Relaxed structures from a DFT study of F on O's site next to Hf on Si's site in SiO2 (P3221)

They can include metastable forms, forms that only their symmetry keeps from distorting, and reference structures, such as a clean host or a free molecule. Many lattices were held, and may come from another functional. Learned potentials proposed many of the starting structures, and made any amorphous part.

A supercell with the defect (1 F, 1 Hf, 95 O and 47 Si atoms, charge -1), relaxed in r2SCAN:
144
Lattice="-12.2981 4.2602 0 -2.4596 -12.7805 0 7.3788 4.2602 10.8321" pbc="T T T"
Si -11.016 -1.951 0.091
Si -6.062 -1.989 0.075
O -11.95 2.584 0.525
O -4.599 -10.284 0.604
O -2.135 -6.166 0.618
O -12.021 -6.001 0.62
O -7.01 2.526 0.578
O -7.13 -6.004 0.678
O -9.537 -1.715 0.693
O -4.608 -1.728 0.724
O -9.581 -6.867 1.084
O -4.647 -6.783 1.135
O -4.583 1.765 1.125
O -2.167 -11.015 1.17
O -11.984 -2.52 1.249
O -7.08 -2.481 1.231
O -2.111 -2.425 1.172
O -9.472 1.874 1.153
Si -10.985 2.005 1.702
Si -3.636 -10.806 1.795
Si -11.019 -6.575 1.757
Si -6.088 -6.516 1.804
Si -3.565 -2.249 1.85
Si -6.046 1.993 1.761
Si -1.189 -6.639 1.851
Si -8.547 -2.232 1.861
O -11.498 0.569 2.171
O -1.69 -8.095 2.378
O -11.607 -7.941 2.376
O -6.604 0.61 2.375
O -1.712 0.585 2.417
O -6.61 -7.895 2.457
O -4.063 -3.662 2.451
O -9.085 -3.613 2.488
O -10.853 -5.504 2.943
O 1.298 -1.176 2.919
O -3.616 -9.726 2.999
O -5.97 -5.394 2.959
O -8.478 -1.1 3.013
O -5.98 3.082 2.953
O -1.241 -5.604 3.056
O -3.513 -1.174 3.058
Si -2.628 -8.594 3.597
Si -7.542 -8.535 3.611
Si -9.989 -4.327 3.629
Si -5.008 -4.275 3.613
Si -7.493 0.034 3.604
Si -2.62 0.036 3.642
Si -10.06 4.222 3.564
Hf 0.014 -4.28 3.87
O -3.526 -7.406 4.217
O 1.302 1.102 4.228
O -3.586 1.201 4.209
O -8.518 -7.428 4.252
O -11.012 -3.332 4.33
O -5.929 -3.12 4.257
O -8.326 1.204 4.302
O -1.274 -3.002 4.575
O -8.983 -4.922 4.75
O -6.51 -0.606 4.71
O -9.086 3.657 4.721
O -1.728 -9.196 4.796
O -4.104 -4.917 4.785
F 1.454 -3.352 4.843
O -4.142 3.674 4.796
O -1.693 -0.433 4.878
Si 1.175 -6.279 5.33
Si -8.533 -6.309 5.42
Si -3.57 -6.306 5.401
Si -6.044 -1.982 5.396
Si 1.26 2.195 5.419
Si -8.522 2.328 5.44
Si -3.631 2.277 5.418
Si -1.188 -1.788 5.614
O -9.587 -1.806 5.943
O 2.729 2.416 6.041
O -7.06 -6.121 6.051
O -2.117 -6.081 6.062
O -4.61 -1.698 6.077
O -2.174 2.498 6.072
O -7.055 2.627 6.069
O 0.279 -1.495 6.228
O -7.095 -2.468 6.522
O -4.581 -6.818 6.564
O 0.268 1.705 6.603
O -4.632 1.764 6.579
O -7.09 6.008 6.589
O 0.348 -6.866 6.657
O 2.84 -2.313 6.702
O -2.144 -2.199 6.855
Si -8.59 -2.256 7.114
Si -6.037 -6.575 7.214
Si -1.114 -6.576 7.24
Si -6.091 2.035 7.221
Si -1.19 1.969 7.243
Si 3.74 1.977 7.22
Si 1.325 -2.181 7.254
Si -3.677 -2.141 7.315
O -9.056 -3.649 7.8
O -4.171 -3.578 7.847
O 0.78 -3.616 7.78
O -6.654 0.644 7.816
O -1.682 -7.936 7.897
O -1.77 0.609 7.89
O 3.225 0.61 7.903
O -4.094 4.845 7.911
O -5.971 -5.419 8.343
O 3.77 -5.393 8.288
O -1.069 -5.408 8.368
O -5.991 3.108 8.424
O -1.091 3.08 8.416
O 3.8 3.129 8.353
O 1.388 -1.183 8.541
O -3.756 -1.05 8.51
Si 2.292 -8.499 8.962
Si -5.071 -4.257 9.002
Si -0.123 -4.245 8.968
Si -7.589 -0.012 8.964
Si -2.701 0.033 9.086
Si 2.336 -0.011 9.104
Si -0.159 4.232 9.055
Si -5.072 4.266 9.066
O 1.366 -7.347 9.608
O -1.047 -3.096 9.62
O 3.774 -3.141 9.636
O -6.025 5.432 9.647
O -6.035 -3.163 9.687
O -3.563 1.221 9.731
O -1.092 5.392 9.675
O 1.412 1.136 9.763
O -4.068 -4.851 10.116
O 0.818 -4.847 10.144
O -6.652 -0.657 10.118
O 5.676 3.675 10.144
O -1.744 -0.631 10.209
O 3.324 -0.608 10.237
O 0.775 3.632 10.232
O -4.176 3.681 10.272
Si 1.322 -6.24 10.782
Si -6.103 -2.003 10.813
Si -1.179 -2.018 10.81
Si 3.773 -2.045 10.825
Si 6.238 2.313 10.798
Si -1.105 6.559 10.795
